Relaxed crystal structures

CsBaCl3 (I4/mcm), relaxed in r2SCAN0:
{"group": "I4/mcm", "cell": {"a": 8.136, "c": 12.096}, "sites": [["Cs", "4b", 0, 0.5, 0.25], ["Ba", "4c", 0, 0, 0], ["Cl", "4a", 0, 0, 0.25], ["Cl", "8h", 0.1675, 0.6675, 0]]}

CsMgCl3 (P63/mmc), relaxed in r2SCAN0:
{"group": "P6_3/mmc", "cell": {"a": 7.289, "c": 6.165}, "sites": [["Cs", "2d", "1/3", "2/3", 0.75], ["Mg", "2a", 0, 0, 0], ["Cl", "6h", 0.1551, 0.3102, 0.25]]}

NaMgCl3 (R-3), relaxed in r2SCAN0:
{"group": "R-3", "cell": {"a": 6.499, "c": 18.549}, "sites": [["Na", "6c", 0, 0, 0.3532], ["Mg", "6c", 0, 0, 0.1606], ["Cl", "18f", 0.3232, 0.0287, 0.2432]]}

LiMgCl3 (R-3), relaxed in r2SCAN0:
{"group": "R-3", "cell": {"a": 6.294, "c": 17.415}, "sites": [["Li", "6c", 0, 0, 0.354], ["Mg", "6c", 0, 0, 0.1588], ["Cl", "18f", 0.3197, 0.0103, 0.2481]]}

LiBeCl3 (C2/m), relaxed in r2SCAN0:
{"group": "C2/m", "cell": {"a": 11.034, "b": 6.733, "c": 7.348, "beta": 125.92}, "sites": [["Li", "4g", 0, 0.2495, 0], ["Be", "4i", 0.6315, 0, 0.6995], ["Cl", "4i", 0.8276, 0, 0.7413], ["Cl", "4i", 0.6556, 0, -0.0074], ["Cl", "4h", 0, 0.2695, 0.5]]}

LiBeCl3 (C2221), relaxed in r2SCAN0:
{"group": "C222_1", "cell": {"a": 14.181, "b": 5.756, "c": 5.247}, "sites": [["Li", "4a", 0.753, 0, 0], ["Be", "4a", 0.0777, 0, 0], ["Cl", "4b", 0, 0.8066, 0.25], ["Cl", "8c", 0.8421, 0.2213, 0.2949]]}

LiCaCl3 (R3c), relaxed in r2SCAN0:
{"group": "R3c", "cell": {"a": 6.656, "c": 18.139}, "sites": [["Li", "6a", 0, 0, 0.31], ["Ca", "6a", 0, 0, 0.0107], ["Cl", "18b", 0.0101, 0.3705, 0.0771]]}

KMgCl3 (Pm-3m), relaxed in r2SCAN0:
{"group": "Pm-3m", "cell": {"a": 4.951}, "sites": [["K", "1b", 0.5, 0.5, 0.5], ["Mg", "1a", 0, 0, 0], ["Cl", "3d", 0.5, 0, 0]]}

LiBeCl3 (C222), relaxed in r2SCAN0:
{"group": "C222", "cell": {"a": 14.58, "b": 5.119, "c": 5.582}, "sites": [["Li", "2a", 0, 0, 0], ["Li", "2c", 0.5, 0, 0.5], ["Be", "4e", 0.3267, 0, 0], ["Cl", "4k", 0.25, 0.25, 0.7981], ["Cl", "8l", 0.0962, 0.2812, 0.2275]]}

LiBeCl3 (C2/m), relaxed in r2SCAN0:
{"group": "C2/m", "cell": {"a": 6.353, "b": 10.813, "c": 6.143, "beta": 99.3}, "sites": [["Li", "4h", 0, 0.29, 0.5], ["Be", "4i", 0.8668, 0, 0.1535], ["Cl", "4i", 0.1944, 0, 0.1871], ["Cl", "8j", 0.7558, 0.1546, 0.2707]]}

NaBeCl3 (C2/m), relaxed in r2SCAN0:
{"group": "C2/m", "cell": {"a": 6.626, "b": 11.278, "c": 6.231, "beta": 107.25}, "sites": [["Na", "4h", 0, 0.3258, 0.5], ["Be", "4i", 0.867, 0, 0.1453], ["Cl", "4i", 0.1977, 0, 0.2085], ["Cl", "8j", 0.7626, 0.1475, 0.2419]]}

LiBeCl3 (Cc), relaxed in r2SCAN0:
{"group": "Cc", "cell": {"a": 11.224, "b": 6.453, "c": 5.815, "beta": 90.57}, "sites": [["Li", "4a", 0.174, 0.3292, 0], ["Be", "4a", -0.0022, 0.1661, 0.4853], ["Cl", "4a", 0.1491, 0.3143, 0.4025], ["Cl", "4a", 0.8539, 0.3079, 0.3895], ["Cl", "4a", 0.0048, 0.1324, 0.848]]}
